Relaxed structures from a DFT study of an adlayer of acac on Al/Sc-terminated Al3Sc(111)

They can include metastable forms and reference structures, such as a clean host or a free molecule. Learned potentials proposed many of the starting structures, and made any amorphous part.

A slab (Al84C45H63O18Sc28), relaxed in rev-vdW-DF2 with the first 56 atoms held:
238
Lattice="15.3199 0 0 -7.66 13.2674 0 0 0 27.5" pbc="T T F"
Sc 0 0 6
Al 7.66 0 6
Al 2.736 0.948 6
Al 10.396 0.948 6
Sc 5.471 1.895 6
Al 13.131 1.895 6
Al 0.547 2.843 6
Al 8.207 2.843 6
Al 3.283 3.791 6
Sc 10.943 3.791 6
Al -1.641 4.738 6
Al 6.019 4.738 6
Sc 1.094 5.686 6
Al 8.754 5.686 6
Al -3.83 6.634 6
Al 3.83 6.634 6
Al -1.094 7.581 6
Sc 6.566 7.581 6
Al 1.641 8.529 6
Al 9.301 8.529 6
Sc -3.283 9.477 6
Al 4.377 9.477 6
Al -0.547 10.424 6
Al 7.113 10.424 6
Al -5.471 11.372 6
Sc 2.189 11.372 6
Al -2.736 12.32 6
Al 4.924 12.32 6
Al 6.019 0.316 8.364
Al 13.678 0.316 8.364
Al 1.094 1.264 8.364
Sc 8.754 1.264 8.364
Al 3.83 2.211 8.364
Al 11.49 2.211 8.364
Sc -1.094 3.159 8.364
Al 6.566 3.159 8.364
Al 1.641 4.107 8.364
Al 9.301 4.107 8.364
Sc 4.377 5.054 8.364
Al 12.037 5.054 8.364
Al -0.547 6.002 8.364
Al 7.113 6.002 8.364
Al 2.189 6.95 8.364
Sc 9.848 6.95 8.364
Al -2.736 7.897 8.364
Al 4.924 7.897 8.364
Sc 0 8.845 8.364
Al 7.66 8.845 8.364
Al -4.924 9.793 8.364
Al 2.736 9.793 8.364
Al -2.189 10.74 8.364
Sc 5.471 10.74 8.364
Al 0.547 11.688 8.364
Al 8.207 11.688 8.364
Sc -4.377 12.636 8.364
Al 3.283 12.636 8.364
Al -0.532 1.601 10.745
Al 7.042 1.653 10.719
Al 9.871 2.528 10.712
Al 12.588 3.459 10.729
Al 0.001 4.412 10.736
Sc 7.676 4.457 10.749
Al 10.454 5.341 10.698
Al 2.674 5.369 10.707
Al 5.516 6.357 10.673
Al 0.476 7.291 10.743
Sc 3.223 8.228 10.659
Al -1.713 9.184 10.655
Al 6.044 9.168 10.686
Al 3.762 11.047 10.723
Sc -1.143 12.042 10.701
Al -6.043 12.957 10.695
Sc 12 0.619 10.841
Sc -2.191 6.283 10.787
Al 8.322 7.259 10.769
Al -4.323 8.225 10.777
Al 0.98 10.146 10.788
Sc 8.745 10.085 10.844
Al 6.547 11.988 10.752
Al 1.6 12.935 10.818
Al 4.32 0.631 10.87
Al 4.921 3.536 10.879
Al -3.852 10.977 10.885
Sc 2.209 2.554 11.025
Al 3.914 6.579 12.799
Al 7.545 0.165 12.87
Al 1.651 8.512 12.919
Al 4.449 9.348 12.888
Al 8.334 2.789 13.02
Al -1.573 4.602 13.034
Al 9.049 5.566 12.956
Al -1.282 7.753 13.016
Sc 0.038 0.013 13.065
Al 13.331 1.945 13.067
Sc 6.623 7.531 13.056
Al -0.844 10.323 13.063
Al -2.767 12.096 13.131
Al 4.946 12.25 13.095
Al 10.254 0.889 13.238
Sc 1.077 5.731 13.182
Al 9.373 8.373 13.193
Al 7.089 10.414 13.24
Al -5.522 11.359 13.226
Al 2.683 0.858 13.329
Sc 5.402 1.997 13.279
Sc 11.098 3.594 13.322
Al 6.111 4.851 13.289
Al 11.495 6.584 13.34
Al 3.269 4.017 13.434
Sc 2.022 11.264 13.4
Al 0.482 2.865 13.944
O 4.097 10.811 14.053
O 13.334 0.36 14.279
O 1.19 7.504 14.339
O 7.066 3.519 14.383
O 8.028 8.026 14.506
Sc -3.404 9.412 14.532
O 4.122 0.907 14.557
O 0.273 10.628 14.572
O 6.219 6.154 14.654
O 2.408 13.016 14.73
O 4.437 3.396 14.755
C -0.223 7.557 14.827
O 2.324 5.042 14.893
H 3.584 8.155 15.004
O 6.747 10.462 15.008
O -5.131 10.592 14.957
C -3.131 12.836 15.048
H -1.549 5.832 15.129
H 0.524 0.619 15.202
O 11.665 2.672 15.191
O -3.413 7.397 15.167
C 3.178 10.326 15.157
H 6.654 0.124 15.262
H 0.139 5.422 15.339
H 7.544 12.191 15.291
C -0.591 6.231 15.493
C 13.771 0.471 15.586
C 7.711 3.822 15.576
C 3.541 8.984 15.729
C 0.055 9.948 15.747
C 7.451 13.196 15.744
H 9.468 2.621 15.765
H 10.868 5.139 15.773
C -0.28 8.643 15.829
C -1.809 12.854 15.802
H 7.966 1.717 15.883
O 0.339 3.1 15.852
C 6.952 6.268 15.884
C 7.781 7.645 15.873
H -1.498 11.812 15.885
H 9.659 6.663 16.04
C 2.629 12.59 16.013
H 2.444 1.616 16.065
C 4.386 3.43 16.09
C 7.778 5.042 16.131
C -4.982 11.405 16.067
C -4.131 12.433 16.064
H 6.014 2.046 16.238
C 8.443 2.666 16.16
C 2.615 5.147 16.173
C 6.636 9.94 16.227
C 3.014 11.314 16.205
C 12.113 2.234 16.338
H 4.497 8.993 16.276
H 12.513 4.848 16.397
C -3.398 6.89 16.394
H 2.735 8.725 16.429
C 13.131 1.27 16.494
C 11.608 5.457 16.524
H 1.615 7.031 16.486
H 9.683 8.399 16.478
O -2.947 9.731 16.48
H -0.693 6.301 16.584
C 9.121 7.462 16.552
C 7.047 8.718 16.612
C 3.544 4.291 16.755
H -0.514 8.312 16.848
H 5.301 11.537 16.81
H 0.42 11.77 16.843
H -7.532 13.15 16.779
H -1.888 13.254 16.829
C 5.303 2.561 16.878
H 5.206 7.081 16.915
H 10.223 1.209 17.022
C 1.973 1.759 17.043
C 0.844 2.759 17.003
C 0.162 10.731 17.033
H 8.575 10.662 17.046
H -4.071 13 17.002
H 8.342 5.062 17.068
H 5.465 5.333 17.13
C 1.975 6.174 17.056
C 5.962 6.298 17.059
C 9.893 0.185 17.153
H 3.082 10.966 17.239
H 8.794 0.216 17.261
H 8.48 2.738 17.256
C 6.023 10.852 17.27
C -5.729 10.985 17.285
H 1.613 0.786 17.397
H 4.734 1.792 17.424
H 13.545 1.211 17.505
H 11.219 5.268 17.529
C -3.144 7.643 17.535
H 5.861 3.149 17.625
H 10.634 3.258 17.58
H 1.131 5.736 17.613
H 9.014 7.204 17.618
C -2.939 9.023 17.559
H -0.797 10.711 17.565
C 11.62 2.793 17.659
H 6.923 8.514 17.676
H 0.925 10.3 17.697
H 2.732 2.083 17.762
H 3.64 4.339 17.841
H 2.713 6.517 17.797
H -5.237 10.116 17.753
H 6.786 11.467 17.775
H 12.333 3.544 18.032
O -1.303 4.787 18.025
H 6.494 6.482 18.005
H 5.511 10.266 18.047
H -5.746 11.796 18.028
H 2.654 13.058 18.087
C 0.443 3.179 18.276
H 11.576 1.991 18.408
H -3.13 7.097 18.479
C -0.537 4.107 18.739
H -2.834 10.816 18.742
C -2.717 9.732 18.872
H 1.033 2.721 19.073
H -1.706 9.531 19.265
H -3.431 9.376 19.63
C -0.658 4.278 20.251
H -0.584 5.349 20.495
H -1.661 3.947 20.564
H 0.094 3.721 20.825

A slab (Al84C45H63O18Sc28), relaxed in rev-vdW-DF2 with the first 56 atoms held:
238
Lattice="15.3199 0 0 -7.66 13.2674 0 0 0 27.5" pbc="T T F"
Sc 0 0 6
Al 7.66 0 6
Al 2.736 0.948 6
Al 10.396 0.948 6
Sc 5.471 1.895 6
Al 13.131 1.895 6
Al 0.547 2.843 6
Al 8.207 2.843 6
Al 3.283 3.791 6
Sc 10.943 3.791 6
Al -1.641 4.738 6
Al 6.019 4.738 6
Sc 1.094 5.686 6
Al 8.754 5.686 6
Al -3.83 6.634 6
Al 3.83 6.634 6
Al -1.094 7.581 6
Sc 6.566 7.581 6
Al 1.641 8.529 6
Al 9.301 8.529 6
Sc -3.283 9.477 6
Al 4.377 9.477 6
Al -0.547 10.424 6
Al 7.113 10.424 6
Al -5.471 11.372 6
Sc 2.189 11.372 6
Al -2.736 12.32 6
Al 4.924 12.32 6
Al 6.019 0.316 8.364
Al 13.678 0.316 8.364
Al 1.094 1.264 8.364
Sc 8.754 1.264 8.364
Al 3.83 2.211 8.364
Al 11.49 2.211 8.364
Sc -1.094 3.159 8.364
Al 6.566 3.159 8.364
Al 1.641 4.107 8.364
Al 9.301 4.107 8.364
Sc 4.377 5.054 8.364
Al 12.037 5.054 8.364
Al -0.547 6.002 8.364
Al 7.113 6.002 8.364
Al 2.189 6.95 8.364
Sc 9.848 6.95 8.364
Al -2.736 7.897 8.364
Al 4.924 7.897 8.364
Sc 0 8.845 8.364
Al 7.66 8.845 8.364
Al -4.924 9.793 8.364
Al 2.736 9.793 8.364
Al -2.189 10.74 8.364
Sc 5.471 10.74 8.364
Al 0.547 11.688 8.364
Al 8.207 11.688 8.364
Sc -4.377 12.636 8.364
Al 3.283 12.636 8.364
Sc 7.698 4.41 10.576
Sc 12.024 0.617 10.731
Al -0.522 1.463 10.671
Al 9.905 2.524 10.671
Al 4.969 3.519 10.716
Al -0.03 4.452 10.683
Al 2.764 5.418 10.721
Al 5.487 6.328 10.723
Al 8.301 7.243 10.726
Al -4.395 8.202 10.747
Sc 8.778 10.098 10.747
Al -3.842 10.993 10.68
Al 4.389 0.723 10.795
Al 7.198 1.585 10.806
Sc 2.214 2.571 10.839
Al 12.539 3.453 10.784
Al 10.411 5.311 10.775
Al 0.516 7.259 10.788
Sc 3.263 8.243 10.818
Al 6.009 9.137 10.782
Al 1.057 10.124 10.815
Al 3.892 11.058 10.783
Al 6.604 12.055 10.754
Al 1.628 12.924 10.802
Sc -2.232 6.336 10.873
Al -1.607 9.171 10.866
Sc -1.161 12.083 10.868
Al -5.875 12.938 10.905
Al 0.217 2.825 12.756
Al 7.113 10.501 12.839
Al 8.434 3.03 12.894
Al 6.308 4.862 12.9
Al 10.522 1.076 13.009
Sc 1.111 5.537 13.042
Al 8.877 5.58 13.033
Al -1.836 4.521 13.138
Sc 6.72 7.538 13.055
Al -3.259 12.399 13.07
Sc 5.588 2.161 13.157
Al 3.793 4.733 13.247
Al 1.503 8.408 13.209
Sc -3.398 9.392 13.194
Al 5.218 12.49 13.191
Al 11.284 6.544 13.342
Al -1.11 7.369 13.308
Al -0.991 10.703 13.255
Sc 2.369 11.175 13.318
Al 7.493 0.036 13.388
Sc 0.319 0.09 13.398
Al 13.126 1.864 13.377
Al -5.603 10.965 13.395
Al 2.688 1.825 13.538
Al 4.379 8.754 13.451
O 4.064 0.662 14.248
O 0.495 11.051 14.271
O 2.597 13.04 14.293
O -0.296 6.161 14.435
O 3.829 10.192 14.394
O 3.638 3.223 14.512
O -2.343 8.161 14.466
O 7.686 8.636 14.511
O 6.686 1.29 14.627
C 9.08 1.849 14.621
C 6.189 10.489 14.632
C 7.616 2.379 14.671
C -0.089 8.771 14.659
C 8.988 0.338 14.752
Sc 11.01 3.688 14.796
H 1.074 3.897 14.795
Al 3.036 6.828 14.754
C -1.511 9.315 14.794
C 1.004 9.784 14.771
C 4.843 11.156 14.775
O -6.551 11.816 14.798
O 1.663 1.167 14.896
Al 9.413 8.055 14.875
C 6.307 9.003 14.855
C -0.898 4.933 14.97
O 11.483 5.73 15.074
O 12.475 2.183 15.234
H 6.873 11.065 15.246
H 0.066 8.003 15.434
H 9.581 2.258 15.526
C 0.288 4.171 15.535
H 14.051 0.101 15.678
C 3.962 0.721 15.732
C 4.312 3.154 15.732
H 6.568 3.963 15.735
C 7.451 3.334 15.828
H 8.309 4.019 15.848
H 4.973 5.215 15.899
H -3.537 11.853 15.939
H -0.031 3.228 15.986
H -1.984 12.75 16.046
C 2.382 0.842 16.108
H -0.331 1.516 16.076
C -1.741 5.256 16.138
O 8.757 6.764 16.116
H 5.988 7.274 16.093
C 8.751 0.005 16.22
C 4.608 1.958 16.236
C -3.002 5.704 16.177
C 5.896 8.371 16.158
C -1.868 9.767 16.192
C 1.558 9.91 16.172
C 4.513 11.584 16.201
C -6.46 11.894 16.164
H 3.635 12.239 16.239
H 0.771 4.796 16.311
O -5.113 8.986 16.317
H -2.944 9.969 16.259
H 2.29 10.712 16.26
C -3.05 12.759 16.314
C 14.132 0.923 16.416
C 12.884 1.726 16.421
H 4.842 8.607 16.357
H 0.895 12.209 16.383
C 4.492 4.413 16.487
H 2.044 8.973 16.456
H -1.313 10.671 16.478
H 7.883 0.566 16.593
O 2.817 6.944 16.567
H 7.998 9.949 16.619
H 5.34 12.125 16.663
H 9.633 0.302 16.821
H 7.421 2.799 16.799
H 2.221 2.954 16.753
O 10.6 3.532 16.777
H 3.504 4.782 16.797
H 4.32 10.694 16.827
C -5.796 12.883 16.761
H -1.613 8.952 16.894
H 0.745 10.091 16.897
H 6.492 8.711 17.026
C 8.067 10.954 17.03
H -1.235 5.242 17.108
C 2.114 1.946 17.158
H 5.167 1.9 17.171
H 7.042 11.321 17.179
H 14.359 0.51 17.408
H 5.079 4.211 17.393
C 8.582 6.895 17.386
H -3.582 7.298 17.444
O -0.044 7.271 17.387
H -3.13 12.767 17.413
H 1.09 1.836 17.537
H 6.947 5.523 17.491
C -3.578 6.2 17.455
C 12.193 1.982 17.603
H 10.721 5.841 17.605
C 10.007 8.871 17.596
C 11.085 2.823 17.757
H 5.032 6.481 17.828
C 2.934 7.043 17.871
H -5.776 12.88 17.853
H 2.798 1.835 18.014
H 8.526 10.91 18.026
H 8.479 4.891 18.09
C 7.839 5.788 18.071
C 9.126 7.94 18.145
H -4.451 10.78 18.062
H -2.951 5.872 18.296
H 12.572 1.487 18.499
C 4.321 6.991 18.479
C 0.491 7.41 18.495
C -4.506 9.769 18.488
H 4.7 8.012 18.645
H -3.473 9.389 18.552
C 1.897 7.24 18.759
H 9.335 2.646 18.985
C 10.39 2.958 19.081
H 7.558 6.053 19.098
H 8.974 7.934 19.224
H 10.387 4.011 19.409
H 4.294 6.484 19.453
H -1.421 7.608 19.476
H -4.922 9.806 19.503
C -0.367 7.825 19.687
H 2.198 7.321 19.806
H -0.26 8.912 19.847
H 10.866 2.346 19.857
H -0.059 7.326 20.618
